Relaxed structures from a DFT study of the reaction C2H5* → H* + C2H4(g) (β-hydride elimination; the group's β H atom goes to the Si atom that bore the alkyl) at two neighbouring atoms of a step's edge (Si-C2H5 and Si-H) on otherwise H-covered 4H-SiC(000-1) with bilayer steps

They can include metastable forms and reference structures, such as a clean host or a free molecule. Learned potentials proposed many of the starting structures, and made any amorphous part.

A slab (C82H76Si80), relaxed in r2SCAN+rVV10 with the first 96 atoms held:
238
Lattice="12.2996 0 0 0 21.3035 0 0 0 25" pbc="T T F"
H 0 0 6
H 3.075 0 6
H 6.15 0 6
H 9.225 0 6
H 1.537 2.663 6
H 4.612 2.663 6
H 7.687 2.663 6
H 10.762 2.663 6
H 0 5.326 6
H 3.075 5.326 6
H 6.15 5.326 6
H 9.225 5.326 6
H 1.537 7.989 6
H 4.612 7.989 6
H 7.687 7.989 6
H 10.762 7.989 6
H 0 10.652 6
H 3.075 10.652 6
H 6.15 10.652 6
H 9.225 10.652 6
H 1.537 13.315 6
H 4.612 13.315 6
H 7.687 13.315 6
H 10.762 13.315 6
H 0 15.978 6
H 3.075 15.978 6
H 6.15 15.978 6
H 9.225 15.978 6
H 1.537 18.641 6
H 4.612 18.641 6
H 7.687 18.641 6
H 10.762 18.641 6
Si 0 0 7.49
Si 3.075 0 7.49
Si 6.15 0 7.49
Si 9.225 0 7.49
Si 1.537 2.663 7.49
Si 4.612 2.663 7.49
Si 7.687 2.663 7.49
Si 10.762 2.663 7.49
Si 0 5.326 7.49
Si 3.075 5.326 7.49
Si 6.15 5.326 7.49
Si 9.225 5.326 7.49
Si 1.537 7.989 7.49
Si 4.612 7.989 7.49
Si 7.687 7.989 7.49
Si 10.762 7.989 7.49
Si 0 10.652 7.49
Si 3.075 10.652 7.49
Si 6.15 10.652 7.49
Si 9.225 10.652 7.49
Si 1.537 13.315 7.49
Si 4.612 13.315 7.49
Si 7.687 13.315 7.49
Si 10.762 13.315 7.49
Si 0 15.978 7.49
Si 3.075 15.978 7.49
Si 6.15 15.978 7.49
Si 9.225 15.978 7.49
Si 1.537 18.641 7.49
Si 4.612 18.641 7.49
Si 7.687 18.641 7.49
Si 10.762 18.641 7.49
C 0 1.775 8.117
C 3.075 1.775 8.117
C 6.15 1.775 8.117
C 9.225 1.775 8.117
C 1.537 4.438 8.117
C 4.612 4.438 8.117
C 7.687 4.438 8.117
C 10.762 4.438 8.117
C 0 7.101 8.117
C 3.075 7.101 8.117
C 6.15 7.101 8.117
C 9.225 7.101 8.117
C 1.537 9.764 8.117
C 4.612 9.764 8.117
C 7.687 9.764 8.117
C 10.762 9.764 8.117
C 0 12.427 8.117
C 3.075 12.427 8.117
C 6.15 12.427 8.117
C 9.225 12.427 8.117
C 1.537 15.09 8.117
C 4.612 15.09 8.117
C 7.687 15.09 8.117
C 10.762 15.09 8.117
C 0 17.753 8.117
C 3.075 17.753 8.117
C 6.15 17.753 8.117
C 9.225 17.753 8.117
C 1.537 20.416 8.117
C 4.612 20.416 8.117
C 7.687 20.416 8.117
C 10.762 20.416 8.117
Si 0 1.779 10.002
Si 3.075 1.778 10.002
Si 6.15 1.778 10
Si 9.225 1.779 10.002
Si 1.537 4.441 9.998
Si 4.611 4.438 9.997
Si 7.69 4.441 9.997
Si 10.763 4.442 9.998
Si 0.001 7.105 10
Si 3.074 7.104 10
Si 6.151 7.1 10.001
Si 9.23 7.107 9.992
Si 1.536 9.764 9.998
Si 4.617 9.754 10.01
Si 7.681 9.753 10.011
Si 10.762 9.763 9.998
Si -0.001 12.425 9.998
Si 3.076 12.422 9.998
Si 6.149 12.421 9.998
Si 9.222 12.421 9.999
Si 1.537 15.09 10.008
Si 4.612 15.089 10.008
Si 7.686 15.089 10.008
Si 10.761 15.089 10.008
Si -0.001 17.747 10.014
Si 3.075 17.747 10.014
Si 6.15 17.747 10.014
Si 9.224 17.747 10.014
Si 1.537 20.422 9.986
Si 4.613 20.422 9.986
Si 7.687 20.422 9.986
Si 10.762 20.422 9.986
C 1.537 0.889 10.591
C 4.613 0.889 10.591
C 7.687 0.889 10.59
C 10.763 0.889 10.591
C 0 3.555 10.591
C 3.074 3.554 10.592
C 6.151 3.554 10.589
C 9.226 3.554 10.592
C 1.537 6.216 10.583
C 4.611 6.213 10.581
C 7.696 6.219 10.566
C 10.763 6.217 10.582
C 0 8.876 10.631
C 3.071 8.876 10.628
C 9.227 8.876 10.629
C 1.536 11.536 10.629
C 4.613 11.532 10.628
C 7.684 11.53 10.63
C 10.762 11.535 10.629
C -0.001 14.197 10.628
C 3.075 14.196 10.628
C 6.149 14.194 10.629
C 9.223 14.194 10.628
C 0 19.537 10.567
C 3.075 19.537 10.567
C 6.15 19.537 10.567
C 9.225 19.537 10.567
C 6.148 8.85 10.673
C 1.537 16.868 10.663
C 4.612 16.867 10.664
C 7.687 16.867 10.664
C 10.761 16.867 10.663
H 1.537 0.883 11.692
H 4.614 0.883 11.692
H 7.686 0.884 11.692
H 10.763 0.883 11.692
H 6.147 3.54 11.689
H 0 3.558 11.693
H 3.075 3.557 11.693
H 9.225 3.558 11.693
H 1.537 6.202 11.682
H 4.603 6.196 11.68
H 7.725 6.219 11.659
H 10.761 6.203 11.681
H 0 19.584 11.661
H 3.075 19.584 11.661
H 6.15 19.584 11.661
H 9.225 19.584 11.661
Si 3.06 8.889 12.505
Si 9.232 8.879 12.507
Si 12.298 8.878 12.512
Si 1.533 11.529 12.518
Si 4.609 11.521 12.517
Si 7.684 11.513 12.519
Si 10.761 11.525 12.519
Si 3.073 14.179 12.516
Si 6.149 14.174 12.517
Si 9.222 14.176 12.516
Si 12.298 14.181 12.515
Si 6.144 8.825 12.585
Si 1.536 16.848 12.564
Si 4.612 16.845 12.564
Si 7.686 16.845 12.564
Si 10.76 16.847 12.564
H 6.494 5.309 12.994
H 0.001 7.478 13.043
H 3.007 7.486 13.022
H 9.272 7.478 13.025
C 4.599 9.75 13.119
C 7.692 9.734 13.125
C 10.764 9.748 13.119
C 1.528 9.754 13.119
C 3.073 12.406 13.114
C 6.148 12.398 13.116
C 9.221 12.4 13.115
C 12.296 12.409 13.115
C 1.536 15.056 13.114
C 4.612 15.053 13.115
C 7.685 15.052 13.115
C 10.759 15.055 13.114
C 3.075 17.604 13.312
C 6.149 17.604 13.313
C 9.223 17.604 13.313
C 12.298 17.605 13.312
H 3.077 18.695 13.3
H 6.149 18.694 13.299
H 9.221 18.695 13.3
H 12.296 18.696 13.301
H 4.896 7.047 13.709
C 5.961 7.291 13.721
C 6.748 5.985 13.811
H 7.827 6.137 13.8
H 10.761 9.747 14.218
H 1.534 9.752 14.218
H 4.569 9.768 14.219
H 7.721 9.751 14.224
H 3.074 12.411 14.215
H 6.146 12.405 14.217
H 9.221 12.407 14.216
H 12.298 12.414 14.216
H 1.536 15.043 14.215
H 4.611 15.04 14.216
H 7.686 15.04 14.216
H 10.76 15.042 14.215
H 3.074 17.304 14.369
H 6.149 17.305 14.37
H 9.224 17.304 14.369
H 12.298 17.304 14.369
H 6.5 5.466 14.741
H 6.096 7.83 14.673

A slab (C80H72Si80), relaxed in r2SCAN+rVV10 with the first 96 atoms held:
232
Lattice="12.2996 0 0 0 21.3035 0 0 0 25" pbc="T T F"
H 0 0 6
H 3.075 0 6
H 6.15 0 6
H 9.225 0 6
H 1.537 2.663 6
H 4.612 2.663 6
H 7.687 2.663 6
H 10.762 2.663 6
H 0 5.326 6
H 3.075 5.326 6
H 6.15 5.326 6
H 9.225 5.326 6
H 1.537 7.989 6
H 4.612 7.989 6
H 7.687 7.989 6
H 10.762 7.989 6
H 0 10.652 6
H 3.075 10.652 6
H 6.15 10.652 6
H 9.225 10.652 6
H 1.537 13.315 6
H 4.612 13.315 6
H 7.687 13.315 6
H 10.762 13.315 6
H 0 15.978 6
H 3.075 15.978 6
H 6.15 15.978 6
H 9.225 15.978 6
H 1.537 18.641 6
H 4.612 18.641 6
H 7.687 18.641 6
H 10.762 18.641 6
Si 0 0 7.49
Si 3.075 0 7.49
Si 6.15 0 7.49
Si 9.225 0 7.49
Si 1.537 2.663 7.49
Si 4.612 2.663 7.49
Si 7.687 2.663 7.49
Si 10.762 2.663 7.49
Si 0 5.326 7.49
Si 3.075 5.326 7.49
Si 6.15 5.326 7.49
Si 9.225 5.326 7.49
Si 1.537 7.989 7.49
Si 4.612 7.989 7.49
Si 7.687 7.989 7.49
Si 10.762 7.989 7.49
Si 0 10.652 7.49
Si 3.075 10.652 7.49
Si 6.15 10.652 7.49
Si 9.225 10.652 7.49
Si 1.537 13.315 7.49
Si 4.612 13.315 7.49
Si 7.687 13.315 7.49
Si 10.762 13.315 7.49
Si 0 15.978 7.49
Si 3.075 15.978 7.49
Si 6.15 15.978 7.49
Si 9.225 15.978 7.49
Si 1.537 18.641 7.49
Si 4.612 18.641 7.49
Si 7.687 18.641 7.49
Si 10.762 18.641 7.49
C 0 1.775 8.117
C 3.075 1.775 8.117
C 6.15 1.775 8.117
C 9.225 1.775 8.117
C 1.537 4.438 8.117
C 4.612 4.438 8.117
C 7.687 4.438 8.117
C 10.762 4.438 8.117
C 0 7.101 8.117
C 3.075 7.101 8.117
C 6.15 7.101 8.117
C 9.225 7.101 8.117
C 1.537 9.764 8.117
C 4.612 9.764 8.117
C 7.687 9.764 8.117
C 10.762 9.764 8.117
C 0 12.427 8.117
C 3.075 12.427 8.117
C 6.15 12.427 8.117
C 9.225 12.427 8.117
C 1.537 15.09 8.117
C 4.612 15.09 8.117
C 7.687 15.09 8.117
C 10.762 15.09 8.117
C 0 17.753 8.117
C 3.075 17.753 8.117
C 6.15 17.753 8.117
C 9.225 17.753 8.117
C 1.537 20.416 8.117
C 4.612 20.416 8.117
C 7.687 20.416 8.117
C 10.762 20.416 8.117
Si 0 1.779 10.002
Si 3.075 1.779 10.002
Si 6.15 1.779 10.002
Si 9.225 1.779 10.002
Si 1.537 4.441 9.998
Si 4.612 4.441 9.998
Si 7.687 4.441 9.998
Si 10.762 4.441 9.998
Si 0 7.103 10
Si 3.075 7.103 10
Si 6.15 7.103 10
Si 9.225 7.103 10
Si 1.538 9.76 10
Si 4.612 9.761 10
Si 7.687 9.761 10
Si 10.762 9.76 10
Si 0 12.422 9.999
Si 3.075 12.422 9.999
Si 6.15 12.422 9.999
Si 9.225 12.422 9.999
Si 1.537 15.089 10.008
Si 4.612 15.088 10.008
Si 7.687 15.088 10.008
Si 10.762 15.088 10.008
Si 0 17.746 10.014
Si 3.075 17.746 10.014
Si 6.15 17.746 10.014
Si 9.225 17.746 10.014
Si 1.538 20.422 9.986
Si 4.612 20.422 9.986
Si 7.687 20.422 9.986
Si 10.762 20.422 9.986
C 1.538 0.889 10.591
C 4.612 0.889 10.591
C 7.687 0.889 10.591
C 10.762 0.889 10.59
C 0 3.555 10.591
C 3.075 3.555 10.591
C 6.15 3.555 10.591
C 9.225 3.555 10.591
C 1.537 6.216 10.583
C 4.612 6.216 10.583
C 7.687 6.216 10.583
C 10.762 6.216 10.583
C 0 8.874 10.632
C 3.075 8.874 10.632
C 6.15 8.874 10.632
C 9.224 8.874 10.632
C 1.538 11.533 10.63
C 4.612 11.533 10.63
C 7.687 11.533 10.63
C 10.762 11.533 10.63
C 0 14.194 10.628
C 3.075 14.194 10.629
C 6.15 14.194 10.629
C 9.225 14.194 10.629
C 0 19.537 10.567
C 3.075 19.537 10.567
C 6.15 19.537 10.568
C 9.225 19.537 10.567
C 1.537 16.866 10.664
C 4.613 16.866 10.664
C 7.687 16.866 10.664
C 10.762 16.866 10.664
H 1.538 0.883 11.692
H 4.612 0.883 11.692
H 7.687 0.883 11.692
H 10.762 0.883 11.692
H 0 3.558 11.692
H 3.075 3.559 11.692
H 6.15 3.559 11.692
H 9.225 3.558 11.692
H 1.537 6.2 11.682
H 4.613 6.2 11.682
H 7.687 6.2 11.682
H 10.762 6.2 11.682
H 0 19.584 11.661
H 3.075 19.584 11.661
H 6.15 19.584 11.661
H 9.225 19.584 11.661
Si 0 8.868 12.513
Si 3.075 8.868 12.513
Si 6.15 8.868 12.513
Si 9.224 8.868 12.513
Si 1.537 11.516 12.52
Si 4.612 11.516 12.521
Si 7.687 11.516 12.52
Si 10.762 11.516 12.52
Si 0 14.173 12.516
Si 3.075 14.173 12.517
Si 6.15 14.173 12.517
Si 9.225 14.173 12.517
Si 1.537 16.842 12.564
Si 4.612 16.842 12.564
Si 7.687 16.842 12.564
Si 10.762 16.842 12.564
H 0 7.467 13.038
H 3.075 7.467 13.038
H 6.15 7.467 13.038
H 9.225 7.467 13.038
C 1.537 9.736 13.121
C 4.612 9.736 13.121
C 7.687 9.736 13.121
C 10.762 9.736 13.121
C 0 12.397 13.116
C 3.075 12.397 13.117
C 6.15 12.398 13.117
C 9.225 12.397 13.117
C 1.537 15.049 13.115
C 4.612 15.049 13.115
C 7.687 15.05 13.115
C 10.762 15.049 13.114
C 0 17.599 13.314
C 3.075 17.599 13.313
C 6.15 17.6 13.314
C 9.225 17.6 13.314
H 0 18.69 13.303
H 3.075 18.69 13.301
H 6.149 18.691 13.301
H 9.225 18.69 13.302
H 1.537 9.738 14.221
H 4.612 9.738 14.221
H 7.687 9.738 14.22
H 10.762 9.738 14.22
H 0 12.405 14.217
H 3.075 12.405 14.217
H 6.15 12.405 14.217
H 9.225 12.405 14.217
H 1.537 15.038 14.216
H 4.612 15.038 14.216
H 7.688 15.038 14.216
H 10.762 15.038 14.215
H 0 17.298 14.37
H 3.074 17.298 14.37
H 6.15 17.3 14.37
H 9.225 17.299 14.37
